Relaxed structures from a DFT study of the etch step (*O)2SiF2 + H2O(g) → (*O)SiF2(OH) + *OH (H2O breaking the Si-O back bond; once the site has reacted with 1 HF) on amorphous SiO2 with 1.4 free OH per nm²

They can include metastable forms, forms that only their symmetry keeps from distorting, and reference structures, such as a clean host or a free molecule. Many lattices were held, and may come from another functional. Learned potentials proposed many of the starting structures, and made any amorphous part.

A slab (2 F, 10 H, 58 O and 29 Si atoms), relaxed in r2SCAN+rVV10 with the first 34 atoms held:
99
Lattice="12.0481 0 0 -0.1842 12.0409 0 0 0 25" pbc="T T F"
H 6.495 8.504 6
H 1.397 2.37 6.221
H 5.891 4.253 6.189
H 11.44 11.547 6.235
O 0.269 11.591 6.618
O 0.771 2.226 6.933
O 8.161 3.645 7.092
H 10.633 4.226 7.212
Si 6.606 3.958 7.436
Si 6.571 8.685 7.449
Si 0.771 0.764 7.654
O 7.192 10.182 7.744
H 2.94 4.14 7.884
Si 9.444 3.98 8.027
O 5.941 2.668 8.148
O 7.549 7.546 8.092
O 5.076 8.57 8.086
O 2.237 0.405 8.21
O 6.488 5.182 8.481
O 9.145 0.083 8.704
O 11.695 0.874 8.784
O 9.067 5.368 8.81
O 3.884 10.753 8.875
O 9.703 2.679 8.951
Si 7.654 6.183 8.968
Si 7.948 10.878 9.001
Si 3.326 0.06 9.347
Si 10.2 1.178 9.301
Si 4.285 9.267 9.312
O 8.806 9.659 9.647
O 2.968 8.441 9.835
O 6.863 11.426 10.101
O 5.329 9.28 10.562
O 2.308 11.819 10.685
Si 2.936 4.26 9.356
O 2.949 5.862 9.474
O 4.484 1.15 9.652
Si 5.345 2.518 9.661
O 4.323 3.715 9.996
O 1.723 3.569 10.218
O 7.369 6.433 10.539
Si 2.848 7.015 10.571
O 6.529 2.636 10.782
O 10.336 1.036 10.884
Si 9.229 9.532 11.227
O 1.424 6.795 11.32
O 4.163 7.008 11.541
O 9.072 3.166 11.718
O 9.07 8.007 11.705
O 10.676 10.093 11.653
Si 7.078 11.536 11.682
Si 1.324 3.252 11.779
O 11.759 3.051 11.908
Si 5.012 8.358 11.892
Si 10.38 2.208 12.005
Si 7.603 2.521 11.993
Si 7.758 7.095 11.956
O 8.136 10.387 12.049
O 7.92 0.914 12.118
Si 2.067 0.243 12.195
O 2.079 1.885 12.265
O 6.456 7.934 12.481
O 5.774 11.473 12.623
O 0.37 11.822 12.568
O 1.743 4.571 12.671
Si 1.254 6.135 12.8
O 4.109 9.208 12.904
Si 11.396 10.642 13.016
O 8.142 6.02 13.089
O 2.899 11.581 13.263
O 10.204 1.408 13.379
O 7.118 2.997 13.457
O 11.823 6.139 13.471
O 0.252 9.411 13.567
O 2.047 7.243 13.713
Si 3.592 10.288 13.988
O 10.237 11.135 14.106
Si 9.261 0.309 14.197
H 7.192 8.707 14.226
Si 6.082 11.663 14.246
Si 1.298 8.516 14.447
O 7.701 11.343 14.365
Si 8.679 5.94 14.601
F 9.261 4.446 14.703
O 6.048 1.099 14.831
O 7.885 8.324 14.776
Si 7.203 2.254 14.933
H 8.545 9.02 14.882
O 2.484 9.525 14.918
O 4.906 10.723 14.867
Si 11.513 6.48 15.059
O 9.93 6.827 15.089
O 8.629 1.473 15.198
O 0.342 7.773 15.539
F 7.489 5.875 15.644
H 11.395 4.449 15.954
O 11.914 5.255 16.028
O 6.824 3.227 16.137
H 7.004 4.172 16.1

A slab (2 F, 10 H, 58 O and 29 Si atoms), relaxed in r2SCAN+rVV10 with the first 34 atoms held:
99
Lattice="12.0481 0 0 -0.1842 12.0409 0 0 0 25" pbc="T T F"
H 6.495 8.504 6
H 1.397 2.37 6.221
H 5.891 4.253 6.189
H 11.44 11.547 6.235
O 0.269 11.591 6.618
O 0.771 2.226 6.933
O 8.161 3.645 7.092
H 10.633 4.226 7.212
Si 6.606 3.958 7.436
Si 6.571 8.685 7.449
Si 0.771 0.764 7.654
O 7.192 10.182 7.744
H 2.94 4.14 7.884
Si 9.444 3.98 8.027
O 5.941 2.668 8.148
O 7.549 7.546 8.092
O 5.076 8.57 8.086
O 2.237 0.405 8.21
O 6.488 5.182 8.481
O 9.145 0.083 8.704
O 11.695 0.874 8.784
O 9.067 5.368 8.81
O 3.884 10.753 8.875
O 9.703 2.679 8.951
Si 7.654 6.183 8.968
Si 7.948 10.878 9.001
Si 3.326 0.06 9.347
Si 10.2 1.178 9.301
Si 4.285 9.267 9.312
O 8.806 9.659 9.647
O 2.968 8.441 9.835
O 6.863 11.426 10.101
O 5.329 9.28 10.562
O 2.308 11.819 10.685
Si 2.918 4.267 9.362
O 2.921 5.867 9.495
O 4.486 1.153 9.657
Si 5.341 2.53 9.668
O 4.309 3.72 9.99
O 1.708 3.579 10.234
O 7.333 6.45 10.527
Si 2.838 7.023 10.593
O 6.503 2.684 10.819
O 10.316 1.015 10.881
Si 9.255 9.518 11.224
O 1.425 6.819 11.365
O 4.169 7.015 11.547
O 9.069 3.157 11.728
O 9.038 7.995 11.7
O 10.718 10.033 11.661
Si 7.1 11.528 11.674
Si 1.302 3.257 11.795
O 11.742 3.016 11.916
Si 7.707 7.118 11.939
Si 4.996 8.381 11.893
Si 10.363 2.178 12.009
Si 7.593 2.531 12.019
O 8.214 10.438 12.037
O 7.865 0.928 12.113
Si 2.076 0.251 12.198
O 2.079 1.894 12.269
O 6.444 8 12.501
O 5.81 11.38 12.622
O 0.382 11.815 12.559
O 1.675 4.581 12.698
Si 1.227 6.159 12.848
O 4.06 9.221 12.882
Si 11.443 10.603 13.013
O 7.928 6.014 13.097
O 2.922 11.608 13.278
O 10.168 1.359 13.371
O 7.199 2.987 13.528
O 11.798 6.224 13.514
O 0.356 9.405 13.538
O 2.087 7.222 13.759
Si 3.609 10.304 13.988
O 10.312 11.1 14.13
Si 9.311 0.234 14.235
Si 6.138 11.584 14.23
O 7.751 11.282 14.372
Si 1.366 8.523 14.471
Si 7.446 6.1 14.632
O 9.938 7.579 14.644
O 6.09 1.033 14.782
F 6.038 5.374 14.761
O 4.951 10.665 14.867
Si 7.259 2.16 14.963
Si 11.317 6.795 14.988
O 2.539 9.539 14.954
H 6.542 8.093 15.095
O 8.679 1.391 15.259
O 7.304 7.553 15.321
H 9.499 8.102 15.321
F 8.46 5.269 15.505
O 0.4 7.836 15.577
H 6.279 3.78 16.109
H 10.377 5.118 16.106
O 11.197 5.619 16.082
O 6.944 3.094 16.225

A slab (2 F, 10 H, 58 O and 29 Si atoms), relaxed in r2SCAN+rVV10 with the first 34 atoms held:
99
Lattice="12.0481 0 0 -0.1842 12.0409 0 0 0 25" pbc="T T F"
H 6.495 8.504 6
H 1.397 2.37 6.221
H 5.891 4.253 6.189
H 11.44 11.547 6.235
O 0.269 11.591 6.618
O 0.771 2.226 6.933
O 8.161 3.645 7.092
H 10.633 4.226 7.212
Si 6.606 3.958 7.436
Si 6.571 8.685 7.449
Si 0.771 0.764 7.654
O 7.192 10.182 7.744
H 2.94 4.14 7.884
Si 9.444 3.98 8.027
O 5.941 2.668 8.148
O 7.549 7.546 8.092
O 5.076 8.57 8.086
O 2.237 0.405 8.21
O 6.488 5.182 8.481
O 9.145 0.083 8.704
O 11.695 0.874 8.784
O 9.067 5.368 8.81
O 3.884 10.753 8.875
O 9.703 2.679 8.951
Si 7.654 6.183 8.968
Si 7.948 10.878 9.001
Si 3.326 0.06 9.347
Si 10.2 1.178 9.301
Si 4.285 9.267 9.312
O 8.806 9.659 9.647
O 2.968 8.441 9.835
O 6.863 11.426 10.101
O 5.329 9.28 10.562
O 2.308 11.819 10.685
Si 2.93 4.268 9.358
O 2.957 5.868 9.486
O 4.484 1.15 9.652
Si 5.342 2.522 9.66
O 4.31 3.711 9.998
O 1.71 3.595 10.229
O 7.354 6.447 10.53
Si 2.858 7.021 10.584
O 6.521 2.664 10.78
O 10.34 1.041 10.884
Si 9.229 9.54 11.229
O 1.435 6.803 11.334
O 4.17 7.019 11.56
O 10.677 10.102 11.647
O 9.068 3.177 11.708
O 9.064 8.012 11.713
Si 7.079 11.539 11.681
Si 1.313 3.262 11.787
O 11.752 3.055 11.92
Si 7.746 7.105 11.943
Si 5.025 8.374 11.907
Si 10.369 2.212 12.006
Si 7.599 2.527 11.986
O 8.144 10.4 12.046
O 7.908 0.926 12.086
Si 2.065 0.254 12.192
O 2.088 1.9 12.263
O 6.463 7.936 12.507
O 5.776 11.464 12.62
O 0.361 11.855 12.551
O 1.73 4.579 12.697
Si 1.234 6.148 12.81
O 4.1 9.217 12.906
O 8.126 5.993 13.046
Si 11.397 10.665 13.004
O 2.888 11.589 13.267
O 10.171 1.425 13.383
O 11.789 6.17 13.445
O 7.129 2.993 13.457
O 0.288 9.44 13.515
O 2.03 7.235 13.747
Si 3.59 10.3 13.992
O 10.265 11.161 14.111
Si 9.268 0.309 14.226
Si 6.091 11.658 14.24
Si 1.284 8.54 14.438
O 7.71 11.36 14.355
Si 8.64 5.889 14.56
O 6.053 1.103 14.808
F 9.212 4.43 14.778
H 4.149 4.524 14.763
Si 7.218 2.251 14.943
O 2.482 9.529 14.923
O 4.9 10.736 14.87
Si 11.419 6.561 15.01
O 9.824 6.903 14.956
H 5.083 5.696 15.097
O 8.639 1.475 15.236
O 4.775 4.843 15.422
F 7.419 6.143 15.515
O 0.264 7.836 15.5
H 6.133 3.862 15.977
H 11.22 4.557 15.979
O 11.757 5.354 16.023
O 6.918 3.288 16.113

A slab (2 F, 10 H, 58 O and 29 Si atoms), relaxed in r2SCAN+rVV10 with the first 34 atoms held:
99
Lattice="12.0481 0 0 -0.1842 12.0409 0 0 0 25" pbc="T T F"
H 6.495 8.504 6
H 1.397 2.37 6.221
H 5.891 4.253 6.189
H 11.44 11.547 6.235
O 0.269 11.591 6.618
O 0.771 2.226 6.933
O 8.161 3.645 7.092
H 10.633 4.226 7.212
Si 6.606 3.958 7.436
Si 6.571 8.685 7.449
Si 0.771 0.764 7.654
O 7.192 10.182 7.744
H 2.94 4.14 7.884
Si 9.444 3.98 8.027
O 5.941 2.668 8.148
O 7.549 7.546 8.092
O 5.076 8.57 8.086
O 2.237 0.405 8.21
O 6.488 5.182 8.481
O 9.145 0.083 8.704
O 11.695 0.874 8.784
O 9.067 5.368 8.81
O 3.884 10.753 8.875
O 9.703 2.679 8.951
Si 7.654 6.183 8.968
Si 7.948 10.878 9.001
Si 3.326 0.06 9.347
Si 10.2 1.178 9.301
Si 4.285 9.267 9.312
O 8.806 9.659 9.647
O 2.968 8.441 9.835
O 6.863 11.426 10.101
O 5.329 9.28 10.562
O 2.308 11.819 10.685
Si 2.909 4.25 9.363
O 2.888 5.849 9.521
O 4.486 1.155 9.658
Si 5.339 2.533 9.665
O 4.313 3.728 9.986
O 1.72 3.508 10.214
H 11.106 6.135 10.294
O 7.378 6.44 10.535
Si 2.85 7.027 10.598
O 11.306 5.303 10.735
O 6.52 2.699 10.794
O 10.306 0.997 10.879
H 10.45 4.972 11.035
Si 9.246 9.553 11.225
O 1.438 6.888 11.374
O 4.192 7.007 11.533
O 10.699 10.095 11.642
O 9.09 3.152 11.733
O 9.08 8.021 11.702
Si 7.075 11.534 11.679
Si 1.304 3.232 11.777
Si 7.759 7.118 11.942
Si 5.029 8.363 11.903
Si 10.367 2.136 12.025
Si 7.596 2.53 12.002
O 11.762 2.932 11.969
O 8.175 10.427 12.043
O 7.864 0.931 12.091
Si 2.076 0.246 12.2
O 2.106 1.887 12.279
O 6.479 7.946 12.499
O 1.681 4.577 12.648
O 5.785 11.416 12.631
O 0.372 11.837 12.572
Si 1.184 6.134 12.798
O 4.097 9.19 12.908
O 8.169 6.002 13.033
Si 11.421 10.632 13.012
O 2.898 11.565 13.267
O 10.138 1.329 13.381
O 7.167 2.989 13.496
O 11.76 6.158 13.496
O 0.306 9.399 13.5
O 2 7.182 13.78
Si 3.587 10.271 13.995
O 10.285 11.088 14.139
Si 6.098 11.606 14.249
Si 9.277 0.218 14.256
Si 1.288 8.506 14.448
O 7.713 11.286 14.372
Si 8.699 5.82 14.53
F 9.317 4.368 14.666
O 6.083 1.058 14.815
O 2.482 9.503 14.927
O 4.898 10.703 14.879
Si 7.251 2.193 14.952
O 9.817 6.858 15.024
Si 11.429 6.558 15.062
O 8.656 1.393 15.262
F 7.457 5.892 15.503
O 0.249 7.854 15.53
H 6.755 4.114 16.02
H 11.333 4.53 15.998
O 11.788 5.37 16.093
O 6.944 3.184 16.169

A slab (2 F, 10 H, 58 O and 29 Si atoms), relaxed in r2SCAN+rVV10 with the first 34 atoms held:
99
Lattice="12.0481 0 0 -0.1842 12.0409 0 0 0 25" pbc="T T F"
H 6.495 8.504 6
H 1.397 2.37 6.221
H 5.891 4.253 6.189
H 11.44 11.547 6.235
O 0.269 11.591 6.618
O 0.771 2.226 6.933
O 8.161 3.645 7.092
H 10.633 4.226 7.212
Si 6.606 3.958 7.436
Si 6.571 8.685 7.449
Si 0.771 0.764 7.654
O 7.192 10.182 7.744
H 2.94 4.14 7.884
Si 9.444 3.98 8.027
O 5.941 2.668 8.148
O 7.549 7.546 8.092
O 5.076 8.57 8.086
O 2.237 0.405 8.21
O 6.488 5.182 8.481
O 9.145 0.083 8.704
O 11.695 0.874 8.784
O 9.067 5.368 8.81
O 3.884 10.753 8.875
O 9.703 2.679 8.951
Si 7.654 6.183 8.968
Si 7.948 10.878 9.001
Si 3.326 0.06 9.347
Si 10.2 1.178 9.301
Si 4.285 9.267 9.312
O 8.806 9.659 9.647
O 2.968 8.441 9.835
O 6.863 11.426 10.101
O 5.329 9.28 10.562
O 2.308 11.819 10.685
Si 2.909 4.264 9.361
O 2.913 5.862 9.507
O 4.487 1.153 9.66
Si 5.336 2.534 9.663
O 4.301 3.72 9.99
O 1.705 3.562 10.232
O 7.374 6.454 10.535
Si 2.859 7.026 10.596
O 6.515 2.712 10.794
O 10.316 1.014 10.881
H 10.106 4.969 10.931
O 10.788 5.65 10.968
Si 9.26 9.561 11.222
O 1.466 6.848 11.4
O 4.194 7.013 11.541
O 10.719 10.095 11.639
O 9.087 3.166 11.727
O 9.064 8.054 11.749
Si 7.088 11.548 11.675
Si 1.313 3.244 11.793
H 10.773 5.939 11.889
Si 7.759 7.129 11.941
Si 5.031 8.369 11.906
Si 10.372 2.16 12.02
Si 7.593 2.547 11.998
O 11.764 2.972 11.963
O 8.213 10.47 12.038
O 7.862 0.95 12.091
Si 2.084 0.251 12.199
O 2.11 1.893 12.272
O 6.475 7.95 12.507
O 5.802 11.416 12.632
O 0.385 11.841 12.578
O 1.708 4.567 12.698
Si 1.264 6.138 12.845
O 4.098 9.2 12.911
O 8.164 6.011 13.04
Si 11.433 10.635 13.008
O 2.915 11.582 13.266
O 10.151 1.349 13.375
O 7.172 3.009 13.495
O 11.815 6.175 13.511
O 0.32 9.403 13.507
O 2.047 7.202 13.821
Si 3.603 10.289 13.996
O 10.301 11.102 14.136
Si 9.292 0.232 14.248
Si 6.116 11.615 14.248
O 7.73 11.298 14.375
Si 8.7 5.842 14.535
Si 1.308 8.53 14.464
F 9.324 4.393 14.679
O 6.098 1.071 14.808
Si 7.265 2.206 14.946
O 2.495 9.533 14.939
O 4.914 10.716 14.881
O 9.837 6.878 15
Si 11.444 6.579 15.074
O 8.671 1.408 15.255
F 7.474 5.931 15.524
O 0.269 7.869 15.543
H 6.718 4.111 16.017
H 11.318 4.555 16.019
O 11.79 5.389 16.105
O 6.97 3.197 16.168

A slab (2 F, 10 H, 58 O and 29 Si atoms), relaxed in r2SCAN+rVV10 with the first 34 atoms held:
99
Lattice="12.0481 0 0 -0.1842 12.0409 0 0 0 25" pbc="T T F"
H 6.495 8.504 6
H 1.397 2.37 6.221
H 5.891 4.253 6.189
H 11.44 11.547 6.235
O 0.269 11.591 6.618
O 0.771 2.226 6.933
O 8.161 3.645 7.092
H 10.633 4.226 7.212
Si 6.606 3.958 7.436
Si 6.571 8.685 7.449
Si 0.771 0.764 7.654
O 7.192 10.182 7.744
H 2.94 4.14 7.884
Si 9.444 3.98 8.027
O 5.941 2.668 8.148
O 7.549 7.546 8.092
O 5.076 8.57 8.086
O 2.237 0.405 8.21
O 6.488 5.182 8.481
O 9.145 0.083 8.704
O 11.695 0.874 8.784
O 9.067 5.368 8.81
O 3.884 10.753 8.875
O 9.703 2.679 8.951
Si 7.654 6.183 8.968
Si 7.948 10.878 9.001
Si 3.326 0.06 9.347
Si 10.2 1.178 9.301
Si 4.285 9.267 9.312
O 8.806 9.659 9.647
O 2.968 8.441 9.835
O 6.863 11.426 10.101
O 5.329 9.28 10.562
O 2.308 11.819 10.685
Si 2.932 4.26 9.355
O 2.937 5.862 9.471
O 4.483 1.151 9.653
Si 5.344 2.521 9.661
O 4.32 3.717 9.994
O 1.72 3.565 10.217
O 7.378 6.437 10.54
Si 2.843 7.014 10.57
O 6.527 2.644 10.784
O 10.331 1.034 10.883
Si 9.236 9.535 11.225
O 1.422 6.799 11.322
O 4.159 7.004 11.536
O 10.688 10.089 11.643
O 9.071 3.166 11.722
O 9.064 8.015 11.72
Si 7.082 11.536 11.68
Si 1.323 3.25 11.779
O 11.758 3.045 11.908
Si 5.008 8.355 11.888
Si 10.379 2.205 12.006
Si 7.599 2.524 11.997
Si 7.75 7.104 11.962
O 8.158 10.406 12.047
O 7.908 0.918 12.122
Si 2.071 0.244 12.196
O 2.084 1.886 12.266
O 6.444 7.927 12.481
O 5.782 11.452 12.623
O 0.373 11.825 12.566
O 1.741 4.571 12.668
Si 1.252 6.134 12.801
O 4.098 9.202 12.898
Si 11.404 10.637 13.007
O 8.129 6.024 13.094
O 2.904 11.581 13.265
O 10.202 1.401 13.379
O 7.117 2.998 13.463
O 11.819 6.141 13.465
O 0.272 9.409 13.545
O 2.05 7.235 13.72
Si 3.592 10.283 13.985
O 10.248 11.128 14.1
Si 9.271 0.296 14.2
Si 6.091 11.641 14.242
Si 1.3 8.514 14.444
O 7.711 11.322 14.372
Si 8.681 5.911 14.594
F 9.263 4.422 14.698
H 6.828 8.473 14.712
H 8.149 9.235 14.689
O 6.054 1.079 14.82
Si 7.203 2.238 14.932
O 7.766 8.373 14.905
O 2.487 9.521 14.92
O 4.915 10.699 14.865
Si 11.496 6.494 15.048
O 9.91 6.831 15.059
O 8.63 1.459 15.196
O 0.327 7.784 15.528
F 7.486 5.863 15.634
H 11.372 4.466 15.962
O 11.89 5.274 16.027
O 6.82 3.202 16.141
H 6.984 4.15 16.107

A slab (2 F, 10 H, 58 O and 29 Si atoms), relaxed in r2SCAN+rVV10 with the first 34 atoms held:
99
Lattice="12.0481 0 0 -0.1842 12.0409 0 0 0 25" pbc="T T F"
H 6.495 8.504 6
H 1.397 2.37 6.221
H 5.891 4.253 6.189
H 11.44 11.547 6.235
O 0.269 11.591 6.618
O 0.771 2.226 6.933
O 8.161 3.645 7.092
H 10.633 4.226 7.212
Si 6.606 3.958 7.436
Si 6.571 8.685 7.449
Si 0.771 0.764 7.654
O 7.192 10.182 7.744
H 2.94 4.14 7.884
Si 9.444 3.98 8.027
O 5.941 2.668 8.148
O 7.549 7.546 8.092
O 5.076 8.57 8.086
O 2.237 0.405 8.21
O 6.488 5.182 8.481
O 9.145 0.083 8.704
O 11.695 0.874 8.784
O 9.067 5.368 8.81
O 3.884 10.753 8.875
O 9.703 2.679 8.951
Si 7.654 6.183 8.968
Si 7.948 10.878 9.001
Si 3.326 0.06 9.347
Si 10.2 1.178 9.301
Si 4.285 9.267 9.312
O 8.806 9.659 9.647
O 2.968 8.441 9.835
O 6.863 11.426 10.101
O 5.329 9.28 10.562
O 2.308 11.819 10.685
Si 2.925 4.275 9.361
O 2.938 5.874 9.502
O 4.484 1.153 9.655
Si 5.338 2.528 9.662
O 4.309 3.719 9.992
O 1.71 3.6 10.237
O 7.313 6.48 10.499
Si 2.841 7.03 10.599
O 6.51 2.685 10.799
O 10.339 1.054 10.883
Si 9.211 9.522 11.24
O 1.412 6.824 11.349
O 4.154 7.032 11.571
O 9.069 3.216 11.724
O 9.044 7.988 11.718
O 10.656 10.079 11.69
Si 7.081 11.548 11.681
Si 1.304 3.28 11.795
O 11.738 3.075 11.909
Si 7.722 7.078 11.928
Si 5.032 8.37 11.915
O 7.94 0.935 12.033
Si 10.372 2.221 12.002
Si 7.6 2.521 11.989
O 8.113 10.379 12.048
Si 2.065 0.261 12.191
O 2.063 1.907 12.264
O 6.461 7.904 12.529
O 0.368 11.83 12.548
O 5.788 11.543 12.641
O 1.675 4.604 12.704
H 8.649 5.159 12.65
Si 1.215 6.178 12.836
O 8.04 5.853 12.947
O 4.14 9.252 12.91
Si 11.407 10.649 13.028
O 2.904 11.613 13.262
O 10.168 1.434 13.375
O 7.204 2.982 13.486
O 11.775 6.24 13.51
O 0.291 9.43 13.566
O 2.05 7.26 13.739
Si 3.625 10.335 13.989
O 10.298 11.175 14.145
Si 9.308 0.319 14.256
O 7.738 11.4 14.338
Si 6.119 11.704 14.263
Si 1.339 8.558 14.465
H 7.636 5.802 14.584
O 6.107 1.132 14.896
O 2.527 9.563 14.926
O 4.925 10.782 14.876
Si 7.278 2.269 14.986
Si 11.415 6.671 15.058
O 9.91 7.27 15.088
O 8.7 1.481 15.277
O 7.642 5.925 15.561
O 0.391 7.844 15.581
O 11.541 5.326 15.944
Si 8.607 7.131 16.025
F 7.851 8.508 15.998
O 6.952 3.318 16.135
H 7.193 4.258 16.055
H 11.495 5.384 16.901
F 9.041 6.852 17.513

A slab (2 F, 10 H, 58 O and 29 Si atoms), relaxed in r2SCAN+rVV10 with the first 34 atoms held:
99
Lattice="12.0481 0 0 -0.1842 12.0409 0 0 0 25" pbc="T T F"
H 6.495 8.504 6
H 1.397 2.37 6.221
H 5.891 4.253 6.189
H 11.44 11.547 6.235
O 0.269 11.591 6.618
O 0.771 2.226 6.933
O 8.161 3.645 7.092
H 10.633 4.226 7.212
Si 6.606 3.958 7.436
Si 6.571 8.685 7.449
Si 0.771 0.764 7.654
O 7.192 10.182 7.744
H 2.94 4.14 7.884
Si 9.444 3.98 8.027
O 5.941 2.668 8.148
O 7.549 7.546 8.092
O 5.076 8.57 8.086
O 2.237 0.405 8.21
O 6.488 5.182 8.481
O 9.145 0.083 8.704
O 11.695 0.874 8.784
O 9.067 5.368 8.81
O 3.884 10.753 8.875
O 9.703 2.679 8.951
Si 7.654 6.183 8.968
Si 7.948 10.878 9.001
Si 3.326 0.06 9.347
Si 10.2 1.178 9.301
Si 4.285 9.267 9.312
O 8.806 9.659 9.647
O 2.968 8.441 9.835
O 6.863 11.426 10.101
O 5.329 9.28 10.562
O 2.308 11.819 10.685
Si 2.925 4.276 9.361
O 2.936 5.874 9.503
O 4.483 1.154 9.655
Si 5.338 2.528 9.662
O 4.309 3.72 9.991
O 1.71 3.598 10.234
O 7.312 6.482 10.497
Si 2.837 7.03 10.6
O 6.51 2.685 10.8
O 10.341 1.055 10.884
Si 9.211 9.522 11.241
O 1.409 6.819 11.35
O 4.151 7.032 11.571
O 9.069 3.219 11.724
O 9.042 7.989 11.72
O 10.657 10.077 11.69
Si 7.083 11.55 11.681
Si 1.307 3.28 11.793
O 11.739 3.081 11.911
Si 7.72 7.08 11.927
Si 5.029 8.37 11.915
O 7.944 0.938 12.033
Si 10.373 2.224 12
Si 7.6 2.523 11.99
O 8.116 10.382 12.048
Si 2.066 0.258 12.192
O 2.06 1.905 12.264
O 6.459 7.903 12.528
O 0.369 11.827 12.549
H 8.649 5.162 12.637
O 5.789 11.549 12.639
O 1.681 4.602 12.704
Si 1.217 6.176 12.841
O 8.04 5.852 12.941
O 4.139 9.253 12.908
Si 11.407 10.646 13.03
O 2.905 11.614 13.263
O 10.173 1.446 13.38
O 7.204 2.984 13.487
O 11.785 6.223 13.533
O 0.283 9.428 13.578
O 2.053 7.264 13.735
Si 3.623 10.334 13.991
O 10.296 11.182 14.14
Si 9.307 0.324 14.252
O 7.738 11.408 14.336
Si 6.118 11.704 14.262
Si 1.337 8.555 14.471
H 7.585 5.771 14.577
O 6.106 1.132 14.896
O 2.524 9.563 14.925
O 4.925 10.782 14.875
Si 7.274 2.27 14.988
Si 11.455 6.63 15.106
O 9.926 7.145 15.144
O 8.702 1.489 15.275
O 7.601 5.906 15.551
O 0.402 7.833 15.591
F 7.831 8.522 15.647
H 11.215 4.573 16.012
Si 8.542 7.155 15.962
O 6.957 3.314 16.142
H 7.158 4.264 16.057
O 11.718 5.385 16.099
F 8.787 7.072 17.508

A slab (2 F, 10 H, 58 O and 29 Si atoms), relaxed in r2SCAN+rVV10 with the first 34 atoms held:
99
Lattice="12.0481 0 0 -0.1842 12.0409 0 0 0 25" pbc="T T F"
H 6.495 8.504 6
H 1.397 2.37 6.221
H 5.891 4.253 6.189
H 11.44 11.547 6.235
O 0.269 11.591 6.618
O 0.771 2.226 6.933
O 8.161 3.645 7.092
H 10.633 4.226 7.212
Si 6.606 3.958 7.436
Si 6.571 8.685 7.449
Si 0.771 0.764 7.654
O 7.192 10.182 7.744
H 2.94 4.14 7.884
Si 9.444 3.98 8.027
O 5.941 2.668 8.148
O 7.549 7.546 8.092
O 5.076 8.57 8.086
O 2.237 0.405 8.21
O 6.488 5.182 8.481
O 9.145 0.083 8.704
O 11.695 0.874 8.784
O 9.067 5.368 8.81
O 3.884 10.753 8.875
O 9.703 2.679 8.951
Si 7.654 6.183 8.968
Si 7.948 10.878 9.001
Si 3.326 0.06 9.347
Si 10.2 1.178 9.301
Si 4.285 9.267 9.312
O 8.806 9.659 9.647
O 2.968 8.441 9.835
O 6.863 11.426 10.101
O 5.329 9.28 10.562
O 2.308 11.819 10.685
Si 2.925 4.276 9.361
O 2.934 5.874 9.502
O 4.483 1.154 9.655
Si 5.338 2.529 9.662
O 4.31 3.72 9.991
O 1.711 3.597 10.235
O 7.313 6.482 10.498
Si 2.836 7.03 10.6
O 6.51 2.683 10.799
O 10.337 1.054 10.884
Si 9.213 9.522 11.24
O 1.407 6.819 11.35
O 4.151 7.031 11.57
O 9.068 3.217 11.726
O 9.041 7.989 11.721
O 10.659 10.073 11.689
Si 7.083 11.549 11.681
Si 1.306 3.279 11.794
O 11.738 3.078 11.91
Si 7.719 7.08 11.929
Si 5.027 8.37 11.914
O 7.939 0.937 12.041
Si 10.372 2.222 12
Si 7.598 2.523 11.992
O 8.12 10.385 12.048
Si 2.066 0.258 12.192
O 2.06 1.905 12.265
O 6.457 7.904 12.527
O 0.369 11.826 12.548
H 8.651 5.165 12.639
O 5.788 11.538 12.637
O 1.678 4.601 12.704
Si 1.215 6.176 12.84
O 8.039 5.852 12.944
O 4.135 9.251 12.907
Si 11.407 10.645 13.03
O 2.905 11.613 13.263
O 10.174 1.444 13.38
O 7.2 2.988 13.487
O 11.783 6.225 13.534
O 0.283 9.428 13.579
O 2.052 7.264 13.734
Si 3.622 10.331 13.99
O 10.293 11.18 14.137
Si 9.303 0.321 14.248
O 7.736 11.402 14.338
Si 6.116 11.698 14.26
Si 1.337 8.554 14.472
H 7.594 5.737 14.592
O 6.099 1.128 14.885
O 2.523 9.563 14.926
O 4.924 10.776 14.875
Si 7.265 2.266 14.985
Si 11.457 6.629 15.109
O 9.928 7.142 15.153
O 8.696 1.488 15.269
O 7.618 5.879 15.565
O 0.403 7.833 15.592
F 7.8 8.5 15.563
Si 8.531 7.159 15.945
H 11.22 4.573 16.023
O 6.943 3.301 16.145
H 7.16 4.249 16.077
O 11.73 5.383 16.097
F 8.748 7.145 17.497
